Relaxed structures from a DFT study of an O vacancy near the interface of amorphous Al2O3 on β-Ga2O3(-201)

They can include metastable forms and reference structures, such as a clean host or a free molecule. Learned potentials proposed many of the starting structures, and made any amorphous part.

A periodic cell (Al48Ga60O161, charge +1, net moment 1 μB), relaxed in HSE06:
269
Lattice="10.5862 0 0 0.3246 10.5813 0 0 0 25.3893" pbc="T T T"
Al 0.458 9.959 0.029
Ga 5.997 8.744 0.088
Ga 9.848 2.28 0.325
Ga 7.845 0.161 0.435
Ga 1.734 4.21 0.59
O 5.373 6.944 0.646
O 7.606 9.087 1.015
O 0.945 2.635 1.095
O 0.386 5.521 1.077
O 8.358 6.115 1.137
O 4.747 9.937 1.109
O 9.59 0.47 1.177
O 6.126 4.01 1.171
O 6.627 1.418 1.286
O 3.879 1.911 1.262
O 2.592 7.682 1.304
O 10.467 8.485 1.314
O 1.835 10.415 1.325
O 8.734 3.383 1.376
Ga 6.352 5.874 1.924
Ga 2.016 1.557 2.246
Ga 4.362 3.601 2.235
Ga 0.986 7.167 2.236
Ga 8.647 7.996 2.176
Ga 3.177 9.27 2.211
Ga 5.062 0.719 2.417
Ga 7.256 2.862 2.503
Ga 9.297 4.938 2.485
Ga 10.8 10.078 2.632
O 4.784 5.309 2.969
O 7.026 7.324 3.063
O 2.699 3.196 3.154
O 3.295 0.372 3.304
O 9.831 6.696 3.259
O 5.487 2.482 3.382
O 7.608 4.597 3.369
O 2.016 5.999 3.396
O 4.258 8.155 3.413
O 1.461 8.81 3.409
O 9.213 9.416 3.438
O 0.588 1.042 3.493
O 10.469 3.894 3.537
O 6.438 10.204 3.517
O 8.307 1.722 3.598
Ga 3.71 6.483 3.948
Ga 5.955 8.488 4.025
Ga 1.587 4.347 4.077
Ga 7.769 0.064 4.178
Ga 9.979 2.235 4.166
Ga 9.734 6.857 5.144
Ga 3.18 0.492 5.175
Ga 7.55 4.734 5.226
Ga 5.382 2.597 5.266
Ga 1.361 8.931 5.26
O 4.889 0.906 5.718
O 9.258 5.173 5.713
O 0.84 7.245 5.717
O 3.057 9.396 5.732
O 7.082 3.042 5.755
O 3.647 6.567 5.844
O 4.215 3.811 5.94
O 1.476 4.461 5.929
O 6.392 5.931 5.938
O 8.588 8.031 5.948
O 5.848 8.666 5.896
O 7.674 0.228 6.008
O 2.052 1.691 5.969
O 9.863 2.365 6.005
O 10.777 10.142 5.989
Ga 4.836 5.359 6.948
Ga 4.084 8.329 6.945
Ga 0.492 1.112 6.998
Ga 8.101 2.001 7.041
Ga 2.664 3.231 6.983
Ga 10.273 4.12 7.002
Ga 1.88 6.211 6.961
Ga 7.036 7.46 6.966
Ga 9.219 9.563 7.001
Ga 6.247 10.452 6.998
O 2.505 7.764 7.933
O 9.306 0.758 8.013
O 6.524 1.431 7.997
O 0.909 2.886 7.997
O 8.714 3.559 8.011
O 3.091 5.006 7.981
O 0.328 5.647 7.99
O 5.259 7.1 7.971
O 7.445 9.205 7.997
O 4.695 9.869 7.97
O 1.539 0.037 8.21
O 3.72 2.164 8.198
O 5.886 4.293 8.201
O 8.077 6.396 8.206
O 10.266 8.495 8.212
Ga 3.23 0.486 8.77
Ga 5.39 2.629 8.803
Ga 7.561 4.743 8.813
Ga 9.763 6.829 8.801
Ga 1.372 8.94 8.779
Ga 5.171 7.236 9.849
Ga 9.198 0.893 9.877
Ga 0.792 3.028 9.864
Ga 2.981 5.136 9.863
Ga 7.349 9.345 9.868
O 0.313 1.339 10.398
O 2.497 3.451 10.393
O 4.677 5.566 10.42
O 6.864 7.663 10.413
O 9.044 9.787 10.406
O 3.125 0.622 10.623
O 8.04 2.098 10.634
O 10.219 4.224 10.632
O 4.009 8.424 10.617
O 1.259 9.074 10.631
O 6.19 10.557 10.613
O 5.296 2.758 10.657
O 7.473 4.878 10.673
O 1.831 6.325 10.662
O 9.669 6.973 10.66
Ga 1.356 0.27 11.631
Ga 6.482 1.517 11.649
Ga 4.643 9.972 11.624
Ga 3.534 2.403 11.668
Ga 8.667 3.645 11.658
Ga 5.699 4.522 11.716
Ga 0.26 5.754 11.685
Ga 7.891 6.62 11.717
Ga 2.457 7.861 11.663
Ga 10.087 8.725 11.67
O 1.981 1.807 12.627
O 10.701 10.285 12.617
O 4.735 1.17 12.713
O 6.932 3.296 12.736
O 4.122 3.956 12.656
O 6.318 6.065 12.697
O 8.521 8.172 12.653
O 2.879 9.605 12.664
O 7.523 0.441 12.836
O 9.714 2.573 12.83
O 9.122 5.412 12.773
O 0.686 7.534 12.783
O 5.683 8.907 12.832
O 1.3 4.673 12.851
O 3.465 6.838 12.949
Ga 9.219 0.897 13.35
Ga 0.82 2.997 13.387
Ga 7.365 9.349 13.412
Ga 2.965 5.146 13.458
Ga 5.16 7.269 13.466
Al 2.803 9.738 14.433
Al 4.68 1.216 14.518
Al 6.897 3.384 14.534
Al 9.155 5.495 14.598
Al 0.571 7.649 14.599
O 4.459 10.16 14.938
O 6.309 1.763 14.997
O 1.306 0.248 15.142
O 8.555 3.877 15.079
O 0.202 5.983 15.117
O 9.091 0.985 15.184
O 0.743 2.911 15.213
O 5.678 4.531 15.211
O 2.172 8.245 15.156
O 2.886 5.045 15.265
O 8.031 6.678 15.316
O 5.354 7.378 15.308
O 7.277 9.494 15.251
O 3.54 2.316 15.358
O 9.999 8.763 15.399
Al 6.448 6.073 15.91
Al 1.867 1.718 15.993
Al 7.322 0.677 16.105
Al 4.071 3.905 16.107
Al 9.657 2.738 16.212
Al 5.579 9.06 16.159
Al 10.505 10.364 16.173
Al 1.379 5.175 16.45
Al 8.472 8.304 16.419
Al 2.351 8.331 16.957
O 5.662 0.136 17.054
O 0.115 1.384 17.118
O 7.987 2.257 17.076
O 10.506 4.183 17.185
O 8.735 10.213 17.232
O 6.767 8.09 17.331
O 3.961 9.064 17.252
O 2.673 4.208 17.439
O 6.934 5.258 17.388
O 1.519 6.805 17.352
O 2.615 1.049 17.534
O 1.051 9.472 17.456
O 5.104 3.533 17.678
O 9.323 7.207 17.705
Al 4.107 0.16 17.893
Al 6.986 3.421 18.079
Al 1.092 0.447 18.268
Al 8.21 5.965 18.346
Al 3.825 4.142 18.733
Al 0.337 7.438 18.683
Al 7.801 0.569 18.801
Al 10.229 4.133 18.913
O 8.478 4.283 18.972
Al 6.648 8.294 19.097
O 6.637 1.946 19.175
O 4.379 0.479 19.644
O 10.724 5.767 19.566
O 2.125 7.946 19.631
O 4.177 5.585 19.684
O 7.493 6.826 19.71
O 4.942 8.362 19.701
O 7.56 9.655 19.696
O 1.164 0.235 19.945
O 9.136 0.708 19.897
O 0.459 2.916 19.888
O 10.323 8.61 19.918
O 3.492 2.971 20.018
Al 3.624 7.207 20.112
Al 5.226 2.096 20.277
Al 1.944 3.094 20.834
Al 1.247 9.165 20.802
Al 9.068 9.626 20.846
Al 4.434 9.746 20.758
Al 10.515 1.314 20.895
O 5.815 3.747 20.991
Al 5.039 5.328 21.347
Al 0.335 5.825 21.311
Al 8.006 6.505 21.374
O 1.674 4.675 21.715
O 2.924 9.492 21.726
O 9.247 5.245 21.844
O 4.113 6.906 21.804
O 8.669 8.037 21.909
O 10.617 10.264 21.912
O 5.416 1.506 21.981
O 1.569 1.877 21.994
O 0.928 7.307 22.021
O 5.563 9.364 22.047
O 6.427 6.271 22.063
O 9.483 2.219 22.247
O 8.156 10.536 22.336
Al 6.171 0.099 22.74
Al 5.617 3.164 22.767
O 4.309 4.453 22.796
Al 5.518 7.699 22.763
Al 8.888 3.748 22.897
Al 9.275 0.647 23.204
Al 2.669 4.787 23.195
O 7.199 3.72 23.513
Al 3.068 9.528 23.493
Al 8.638 8.317 23.647
Al 1.72 1.794 23.713
Al 0.978 7.4 23.735
O 6.918 8.012 23.963
O 3.036 0.604 24.113
O 4.262 8.31 24.112
O 2.1 3.472 24.235
O 2.296 6.203 24.247
O 9.876 7.046 24.245
O 1.547 8.975 24.265
O 0.231 1.053 24.365
O 5.274 2.45 24.42
O 9.748 4.132 24.419
O 9.437 9.732 24.4
O 6.172 10.524 24.495
O 8.238 1.665 24.687
Al 4.49 1.011 25.139
Al 6.829 2.897 25.157
Al 9.585 5.652 25.292
Ga 3.637 7.033 25.381

A periodic cell (Al48Ga60O161), relaxed in HSE06:
269
Lattice="10.5862 0 0 0.3246 10.5813 0 0 0 25.3893" pbc="T T T"
Ga 3.661 6.961 0.017
Al 0.474 9.961 0.03
Ga 6.01 8.737 0.106
Ga 9.909 2.321 0.331
Ga 7.873 0.178 0.454
Ga 2.013 4.19 0.68
O 5.401 6.935 0.666
O 7.631 9.094 1.008
O 1.005 2.661 1.108
O 6.183 4.033 1.128
O 0.452 5.506 1.101
O 8.418 6.129 1.139
O 4.763 9.914 1.11
O 9.616 0.477 1.177
O 6.639 1.433 1.254
O 3.867 1.858 1.25
O 2.612 7.665 1.304
O 10.483 8.477 1.315
O 1.842 10.399 1.328
O 8.786 3.378 1.412
Ga 6.378 5.856 1.948
Ga 4.18 3.742 2.057
Ga 1.009 7.122 2.22
Ga 8.671 7.983 2.16
Ga 3.197 9.259 2.197
Ga 2.017 1.549 2.266
Ga 5.046 0.776 2.417
Ga 7.223 2.9 2.477
Ga 9.345 4.931 2.48
Ga 10.811 10.056 2.627
O 4.837 5.303 3.021
O 7.047 7.339 3.063
O 3.291 0.344 3.306
O 5.468 2.52 3.32
O 2.724 3.099 3.29
O 9.854 6.694 3.271
O 7.627 4.625 3.357
O 2.039 5.977 3.432
O 4.261 8.155 3.426
O 1.466 8.789 3.41
O 9.212 9.42 3.436
O 0.576 1.02 3.506
O 6.429 10.23 3.502
O 8.284 1.746 3.592
O 10.479 3.898 3.578
Ga 3.737 6.472 3.953
Ga 5.963 8.507 4
Ga 9.967 2.231 4.146
Ga 1.613 4.312 4.093
Ga 7.765 0.081 4.15
Ga 9.744 6.856 5.141
Ga 3.175 0.504 5.163
Ga 5.354 2.631 5.179
Ga 7.548 4.741 5.208
Ga 1.366 8.929 5.25
O 4.88 0.941 5.707
O 7.051 3.059 5.746
O 9.248 5.183 5.732
O 0.838 7.253 5.743
O 3.051 9.411 5.748
O 6.398 5.937 5.946
O 3.653 6.578 5.861
O 5.854 8.682 5.886
O 7.673 0.234 5.992
O 2.049 1.685 5.992
O 9.853 2.363 5.998
O 4.214 3.819 5.956
O 1.473 4.463 5.953
O 8.597 8.029 5.955
O 10.782 10.134 5.998
Ga 4.839 5.363 6.945
Ga 4.085 8.332 6.936
Ga 0.485 1.112 6.993
Ga 8.089 2.01 7.011
Ga 2.665 3.231 6.982
Ga 10.273 4.122 6.995
Ga 1.883 6.212 6.966
Ga 7.038 7.47 6.956
Ga 9.217 9.567 6.989
Ga 6.242 10.468 6.967
O 2.511 7.766 7.95
O 9.299 0.762 8.007
O 6.528 1.431 7.996
O 0.9 2.886 8.003
O 8.709 3.558 8.008
O 3.092 5.011 7.993
O 0.328 5.646 8.006
O 5.264 7.112 7.973
O 7.443 9.215 7.989
O 4.699 9.879 7.963
O 1.529 0.045 8.227
O 3.712 2.174 8.216
O 5.881 4.306 8.217
O 8.07 6.409 8.219
O 10.257 8.506 8.226
Ga 3.228 0.489 8.761
Ga 5.393 2.631 8.789
Ga 7.563 4.748 8.806
Ga 9.762 6.834 8.797
Ga 1.369 8.943 8.774
Ga 5.171 7.242 9.843
Ga 9.194 0.899 9.864
Ga 0.787 3.032 9.861
Ga 2.98 5.141 9.863
Ga 7.347 9.352 9.853
O 0.303 1.346 10.408
O 2.489 3.459 10.405
O 4.672 5.577 10.431
O 6.859 7.675 10.42
O 9.035 9.797 10.414
O 3.123 0.623 10.623
O 8.04 2.1 10.64
O 10.218 4.226 10.641
O 4.009 8.426 10.624
O 1.256 9.076 10.635
O 6.189 10.559 10.617
O 5.296 2.76 10.654
O 7.473 4.883 10.673
O 1.831 6.327 10.674
O 9.667 6.978 10.663
Ga 1.353 0.271 11.627
Ga 6.48 1.519 11.645
Ga 4.642 9.974 11.623
Ga 3.533 2.404 11.662
Ga 8.665 3.648 11.658
Ga 5.699 4.524 11.71
Ga 0.257 5.757 11.686
Ga 7.89 6.626 11.712
Ga 2.456 7.865 11.665
Ga 10.084 8.729 11.666
O 1.981 1.807 12.629
O 10.7 10.286 12.621
O 4.733 1.173 12.714
O 6.931 3.3 12.739
O 4.124 3.957 12.657
O 6.32 6.067 12.7
O 8.521 8.175 12.658
O 2.876 9.607 12.667
O 7.518 0.447 12.841
O 9.711 2.578 12.837
O 9.121 5.418 12.775
O 0.683 7.538 12.788
O 5.68 8.911 12.839
O 1.296 4.677 12.859
O 3.463 6.843 12.957
Ga 9.216 0.899 13.349
Ga 0.82 2.998 13.386
Ga 7.364 9.353 13.414
Ga 2.965 5.147 13.456
Ga 5.161 7.271 13.467
Al 2.8 9.739 14.435
Al 4.678 1.217 14.518
Al 6.897 3.386 14.536
Al 9.153 5.5 14.596
Al 0.569 7.652 14.601
O 4.456 10.162 14.938
O 6.305 1.766 14.998
O 1.304 0.251 15.143
O 8.555 3.883 15.077
O 0.2 5.985 15.119
O 9.091 0.985 15.185
O 0.742 2.912 15.214
O 5.679 4.534 15.217
O 2.169 8.248 15.161
O 2.886 5.046 15.264
O 8.03 6.681 15.32
O 5.355 7.379 15.312
O 7.276 9.496 15.255
O 3.538 2.316 15.361
O 9.996 8.765 15.404
Al 6.45 6.075 15.917
Al 1.864 1.718 15.999
Al 7.319 0.683 16.112
Al 4.071 3.905 16.11
Al 9.656 2.743 16.211
Al 5.578 9.062 16.162
Al 10.505 10.367 16.174
Al 8.471 8.304 16.425
Al 1.379 5.175 16.451
Al 2.346 8.332 16.964
O 5.654 0.137 17.051
O 0.115 1.386 17.119
O 7.985 2.271 17.062
O 10.508 4.184 17.187
O 3.958 9.062 17.249
O 8.731 10.219 17.237
O 1.515 6.804 17.349
O 6.769 8.092 17.337
O 2.677 4.207 17.438
O 6.936 5.262 17.396
O 2.611 1.046 17.537
O 1.047 9.477 17.454
O 5.106 3.53 17.678
O 9.323 7.205 17.709
Al 4.103 0.155 17.898
Al 6.989 3.418 18.083
Al 1.086 0.448 18.278
Al 8.215 5.962 18.357
Al 3.827 4.138 18.736
Al 0.34 7.432 18.694
Al 7.81 0.555 18.818
Al 10.234 4.127 18.918
O 8.482 4.277 18.971
Al 6.653 8.29 19.107
O 6.644 1.935 19.168
O 4.382 0.472 19.644
O 10.725 5.762 19.568
O 2.126 7.937 19.62
O 4.18 5.584 19.675
O 7.5 6.824 19.722
O 4.944 8.364 19.691
O 7.568 9.648 19.706
O 9.153 0.704 19.896
O 0.471 2.906 19.879
O 10.323 8.604 19.923
O 1.173 0.217 19.95
O 3.49 2.962 20.011
Al 3.63 7.206 20.111
Al 5.228 2.09 20.273
Al 1.947 3.089 20.838
Al 1.25 9.146 20.819
Al 4.443 9.74 20.767
Al 10.53 1.302 20.911
Al 9.077 9.623 20.87
O 5.813 3.741 20.973
Al 5.042 5.325 21.347
Al 0.342 5.824 21.317
Al 8.013 6.506 21.392
O 1.677 4.67 21.711
O 2.935 9.472 21.729
O 9.255 5.242 21.845
O 4.13 6.906 21.791
O 8.678 8.036 21.929
O 10.623 10.257 21.916
O 5.418 1.495 21.968
O 1.573 1.861 21.984
O 0.936 7.318 22.009
O 5.579 9.35 22.045
O 6.433 6.26 22.07
O 9.498 2.217 22.243
O 8.165 10.552 22.329
Al 6.179 0.092 22.743
Al 5.614 3.152 22.762
O 4.308 4.443 22.779
Al 5.527 7.689 22.781
Al 8.895 3.739 22.907
Al 9.278 0.655 23.224
Al 2.666 4.759 23.207
O 7.198 3.7 23.487
Al 3.089 9.501 23.504
Al 1.738 1.785 23.712
Al 1.006 7.394 23.73
Al 8.659 8.294 23.678
O 6.933 8 23.973
O 3.049 0.582 24.097
O 4.273 8.27 24.119
O 2.113 3.444 24.223
O 2.314 6.204 24.216
O 9.91 7.028 24.245
O 1.558 8.972 24.262
O 0.248 1.052 24.366
O 5.272 2.435 24.408
O 9.748 4.12 24.424
O 9.453 9.726 24.397
O 6.17 10.51 24.485
O 8.266 1.669 24.682
Al 4.492 0.99 25.138
Al 6.83 2.885 25.145
Al 9.664 5.636 25.317

A periodic cell (Al48Ga60O161), relaxed in HSE06:
269
Lattice="10.5862 0 0 0.3246 10.5813 0 0 0 25.3893" pbc="T T T"
Ga 5.867 8.647 0.038
Al 0.453 9.959 0.011
Ga 9.895 2.287 0.327
Ga 7.804 0.125 0.388
Ga 3.542 6.298 0.483
Ga 1.892 4.26 0.58
O 5.334 6.837 0.712
O 7.54 9.056 0.993
O 1.02 2.688 1.084
O 0.382 5.501 1.116
O 8.373 6.114 1.138
O 4.742 9.933 1.103
O 9.583 0.467 1.159
O 6.173 3.985 1.171
O 6.637 1.402 1.286
O 3.899 1.913 1.253
O 2.575 7.622 1.313
O 10.451 8.487 1.309
O 1.837 10.403 1.314
O 8.801 3.365 1.414
Ga 6.424 5.853 1.949
Ga 8.632 8.012 2.142
Ga 3.191 9.233 2.135
Ga 2.037 1.559 2.229
Ga 4.384 3.609 2.221
Ga 0.973 7.167 2.251
Ga 5.07 0.713 2.398
Ga 7.284 2.853 2.479
Ga 9.366 4.931 2.466
Ga 10.798 10.079 2.61
O 4.829 5.294 3.019
O 7.056 7.321 3.096
O 2.739 3.184 3.174
O 3.301 0.367 3.289
O 9.846 6.698 3.266
O 5.508 2.481 3.374
O 7.641 4.603 3.355
O 2.034 5.996 3.435
O 4.258 8.151 3.41
O 1.446 8.81 3.406
O 9.21 9.42 3.43
O 0.596 1.044 3.477
O 6.433 10.211 3.528
O 8.31 1.729 3.617
O 10.494 3.897 3.577
Ga 3.732 6.477 3.965
Ga 5.959 8.489 4.01
Ga 1.621 4.332 4.082
Ga 7.771 0.066 4.167
Ga 9.992 2.232 4.159
Ga 3.185 0.492 5.148
Ga 9.744 6.859 5.136
Ga 5.388 2.602 5.244
Ga 7.561 4.738 5.204
Ga 1.366 8.933 5.245
O 4.886 0.917 5.724
O 9.259 5.182 5.729
O 0.842 7.254 5.737
O 3.058 9.402 5.738
O 7.082 3.054 5.761
O 1.49 4.459 5.943
O 6.404 5.927 5.945
O 3.66 6.572 5.862
O 5.853 8.667 5.894
O 7.678 0.229 6.005
O 2.062 1.686 5.971
O 9.871 2.363 6.006
O 4.227 3.81 5.951
O 8.601 8.03 5.957
O 10.786 10.141 5.993
Ga 4.091 8.33 6.94
Ga 0.501 1.111 6.992
Ga 8.107 2.003 7.029
Ga 2.674 3.227 6.982
Ga 10.283 4.12 6.995
Ga 4.848 5.358 6.951
Ga 1.889 6.212 6.963
Ga 7.045 7.46 6.959
Ga 9.225 9.564 6.995
Ga 6.251 10.453 6.985
O 2.517 7.763 7.946
O 9.31 0.758 8.013
O 6.533 1.429 7.999
O 0.916 2.883 7.999
O 8.726 3.554 8.016
O 3.101 5.007 7.989
O 0.338 5.644 8
O 5.269 7.102 7.975
O 7.449 9.208 7.996
O 4.704 9.868 7.973
O 1.542 0.041 8.218
O 3.723 2.167 8.21
O 5.892 4.296 8.214
O 8.08 6.401 8.216
O 10.268 8.501 8.222
Ga 3.237 0.485 8.766
Ga 5.399 2.627 8.8
Ga 7.572 4.742 8.809
Ga 9.77 6.83 8.797
Ga 1.378 8.941 8.776
Ga 5.176 7.238 9.846
Ga 9.2 0.895 9.872
Ga 0.795 3.029 9.861
Ga 2.986 5.138 9.863
Ga 7.352 9.348 9.862
O 0.313 1.342 10.402
O 2.498 3.454 10.399
O 4.679 5.571 10.427
O 6.866 7.668 10.417
O 9.043 9.791 10.411
O 3.129 0.621 10.624
O 8.044 2.098 10.639
O 10.223 4.224 10.637
O 4.013 8.424 10.622
O 1.262 9.074 10.633
O 6.193 10.558 10.616
O 5.301 2.758 10.658
O 7.478 4.879 10.674
O 1.836 6.325 10.669
O 9.673 6.975 10.661
Ga 1.358 0.27 11.63
Ga 4.646 9.972 11.627
Ga 6.485 1.517 11.651
Ga 3.537 2.403 11.667
Ga 8.67 3.646 11.66
Ga 5.703 4.522 11.714
Ga 0.263 5.755 11.687
Ga 7.894 6.622 11.715
Ga 2.46 7.863 11.666
Ga 10.089 8.726 11.669
O 1.984 1.807 12.627
O 10.704 10.286 12.617
O 4.737 1.171 12.715
O 6.935 3.297 12.739
O 4.127 3.956 12.656
O 6.322 6.066 12.697
O 8.524 8.174 12.654
O 2.879 9.605 12.666
O 7.526 0.442 12.838
O 9.718 2.574 12.833
O 9.124 5.414 12.773
O 0.688 7.535 12.786
O 5.687 8.906 12.833
O 1.302 4.673 12.854
O 3.469 6.84 12.952
Ga 9.222 0.898 13.352
Ga 0.824 2.996 13.392
Ga 7.369 9.35 13.417
Ga 2.968 5.146 13.458
Ga 5.165 7.269 13.469
Al 2.801 9.738 14.437
Al 4.678 1.215 14.522
Al 6.898 3.386 14.539
Al 9.153 5.499 14.599
Al 0.569 7.651 14.603
O 4.458 10.158 14.931
O 6.307 1.766 14.996
O 1.304 0.252 15.14
O 8.557 3.881 15.075
O 0.201 5.983 15.115
O 9.092 0.987 15.185
O 0.744 2.912 15.217
O 5.68 4.535 15.213
O 2.169 8.246 15.159
O 2.888 5.046 15.264
O 8.028 6.681 15.315
O 5.354 7.378 15.31
O 7.275 9.497 15.253
O 3.537 2.314 15.361
O 9.994 8.766 15.399
Al 6.451 6.077 15.92
Al 1.862 1.716 16.006
Al 7.316 0.683 16.113
Al 4.071 3.904 16.11
Al 9.656 2.742 16.216
Al 5.575 9.062 16.163
Al 10.502 10.366 16.177
Al 8.469 8.308 16.429
Al 1.378 5.174 16.453
O 5.649 0.138 17.047
Al 2.344 8.331 16.965
O 0.117 1.384 17.119
O 7.984 2.269 17.064
O 10.504 4.185 17.186
O 3.955 9.063 17.242
O 8.733 10.219 17.23
O 1.512 6.803 17.345
O 6.764 8.095 17.334
O 2.673 4.203 17.434
O 6.939 5.264 17.395
O 2.608 1.041 17.54
O 1.043 9.475 17.453
O 5.105 3.534 17.672
O 9.321 7.211 17.706
Al 4.101 0.152 17.905
Al 6.988 3.422 18.087
Al 1.082 0.443 18.287
Al 8.215 5.967 18.362
Al 3.826 4.139 18.733
Al 0.339 7.444 18.694
Al 7.811 0.563 18.815
Al 10.231 4.132 18.919
O 8.479 4.279 18.973
Al 6.644 8.297 19.108
O 6.639 1.937 19.168
O 4.379 0.472 19.648
O 10.711 5.772 19.563
O 2.117 7.938 19.615
O 4.176 5.588 19.662
O 7.494 6.832 19.718
O 4.93 8.369 19.676
O 7.572 9.653 19.691
O 9.159 0.712 19.884
O 0.47 2.903 19.866
O 10.321 8.613 19.923
O 1.177 0.21 19.958
O 3.486 2.964 20.005
Al 3.622 7.208 20.102
Al 5.222 2.09 20.273
Al 1.942 3.098 20.829
Al 1.251 9.136 20.845
Al 4.44 9.738 20.775
Al 10.534 1.304 20.905
Al 9.074 9.63 20.864
O 5.809 3.746 20.965
Al 5.03 5.332 21.34
Al 0.329 5.853 21.314
Al 7.991 6.522 21.394
O 1.659 4.683 21.684
O 9.243 5.262 21.844
O 4.105 6.904 21.783
O 2.943 9.472 21.755
O 8.668 8.05 21.924
O 10.616 10.27 21.919
O 5.406 1.503 21.973
O 1.568 1.872 21.979
O 0.921 7.353 22.003
O 5.63 9.343 21.995
O 6.411 6.266 22.062
O 9.494 2.232 22.238
O 8.163 10.579 22.305
Al 6.18 0.092 22.727
Al 5.603 3.164 22.752
O 4.286 4.436 22.758
Al 5.492 7.698 22.794
Al 8.889 3.756 22.895
Al 9.267 0.667 23.206
Al 2.647 4.789 23.176
O 7.191 3.713 23.485
Al 3.119 9.472 23.549
Al 1.739 1.781 23.703
Al 1.02 7.402 23.736
Al 8.643 8.286 23.675
O 6.937 7.962 23.977
O 3.048 0.593 24.113
O 4.368 8.351 24.111
O 2.11 3.452 24.206
O 2.239 6.177 24.196
O 9.902 7.046 24.247
O 1.541 8.993 24.259
O 0.234 1.065 24.365
O 5.266 2.461 24.411
O 9.73 4.136 24.42
O 9.416 9.738 24.392
O 6.211 10.541 24.484
O 8.246 1.676 24.686
Al 4.504 1.003 25.12
Al 6.833 2.883 25.127
Al 9.619 5.654 25.296
